Relaxed structures: Pbca PdS2(001) on Pm-3m BaSnO3(110)

3 cells of PdS2(001) on 4 of BaSnO3(110), with [010] along [1-10]; the film is strained by +4.9% and +0.3% in the plane and −5.4% along its normal. The learned potential PET-MAD placed the film on the substrate, for up to three pairs of terminations. DFT then relaxed up to 6 Å on each side of the interface, with the rest of the substrate held and the rest of the film rigid, and the same atoms of each slab alone.

The strained slab of Pbca PdS2(001) alone (36 Pd and 72 S atoms), relaxed in r2SCAN+rVV10:
108
Lattice="0 5.8312 0 -16.4931 0 0 0 0 33.6" pbc="T T F"
S -12.171 1.565 7.279
S -6.673 1.565 7.279
S -1.176 1.564 7.279
S -16.092 4.48 7.279
S -10.594 4.48 7.279
S -5.097 4.48 7.279
Pd -15.518 0.895 7.895
Pd -10.02 0.895 7.895
Pd -4.522 0.895 7.895
Pd -12.745 3.811 7.895
Pd -7.247 3.811 7.895
Pd -1.75 3.811 7.895
S -13.336 0.233 8.417
S -7.838 0.234 8.418
S -2.341 0.234 8.417
S -14.927 3.149 8.417
S -9.429 3.149 8.418
S -3.931 3.149 8.417
S -16.083 0.229 10.879
S -10.585 0.229 10.879
S -5.088 0.229 10.879
S -12.177 3.145 10.88
S -6.679 3.145 10.88
S -1.182 3.145 10.88
Pd -12.755 0.887 11.445
Pd -7.257 0.887 11.445
Pd -1.76 0.887 11.445
Pd -15.504 3.803 11.445
Pd -10.007 3.803 11.445
Pd -4.509 3.803 11.445
S -14.922 1.546 12.015
S -9.424 1.546 12.015
S -3.927 1.546 12.015
S -13.337 4.463 12.018
S -7.84 4.463 12.018
S -2.342 4.463 12.018
S -12.171 1.545 14.455
S -6.674 1.545 14.455
S -1.176 1.545 14.455
S -16.091 4.458 14.454
S -10.593 4.458 14.454
S -5.095 4.458 14.454
Pd -15.503 0.886 15.017
Pd -10.006 0.886 15.017
Pd -4.508 0.886 15.017
Pd -12.758 3.803 15.019
Pd -7.26 3.803 15.019
Pd -1.762 3.803 15.019
S -13.338 0.23 15.585
S -7.84 0.23 15.585
S -2.342 0.23 15.585
S -14.924 3.143 15.585
S -9.427 3.143 15.585
S -3.929 3.143 15.585
S -16.088 0.231 18.021
S -10.59 0.231 18.021
S -5.092 0.231 18.021
S -12.172 3.148 18.023
S -6.674 3.148 18.023
S -1.177 3.148 18.023
Pd -12.756 0.887 18.585
Pd -7.258 0.887 18.585
Pd -1.76 0.887 18.585
Pd -15.503 3.805 18.586
Pd -10.005 3.805 18.586
Pd -4.507 3.805 18.586
S -14.922 1.546 19.151
S -9.424 1.546 19.151
S -3.927 1.546 19.151
S -13.337 4.463 19.154
S -7.84 4.463 19.154
S -2.342 4.463 19.154
S -12.171 1.545 21.591
S -6.674 1.545 21.591
S -1.176 1.545 21.591
S -16.091 4.458 21.59
S -10.593 4.458 21.59
S -5.095 4.458 21.59
Pd -15.503 0.886 22.153
Pd -10.006 0.886 22.153
Pd -4.508 0.886 22.153
Pd -12.758 3.803 22.155
Pd -7.26 3.803 22.155
Pd -1.762 3.803 22.155
S -13.335 0.227 22.714
S -7.837 0.227 22.714
S -2.34 0.227 22.714
S -14.926 3.141 22.716
S -9.428 3.141 22.716
S -3.93 3.141 22.716
S -16.083 0.255 25.176
S -10.585 0.255 25.176
S -5.088 0.255 25.176
S -12.171 3.171 25.175
S -6.673 3.171 25.175
S -1.175 3.171 25.175
Pd -12.764 0.914 25.691
Pd -7.266 0.914 25.691
Pd -1.769 0.914 25.691
Pd -15.492 3.831 25.694
Pd -9.995 3.831 25.694
Pd -4.497 3.831 25.694
S -14.918 1.584 26.303
S -9.42 1.584 26.303
S -3.922 1.584 26.303
S -13.337 4.498 26.302
S -7.84 4.498 26.302
S -2.342 4.498 26.302
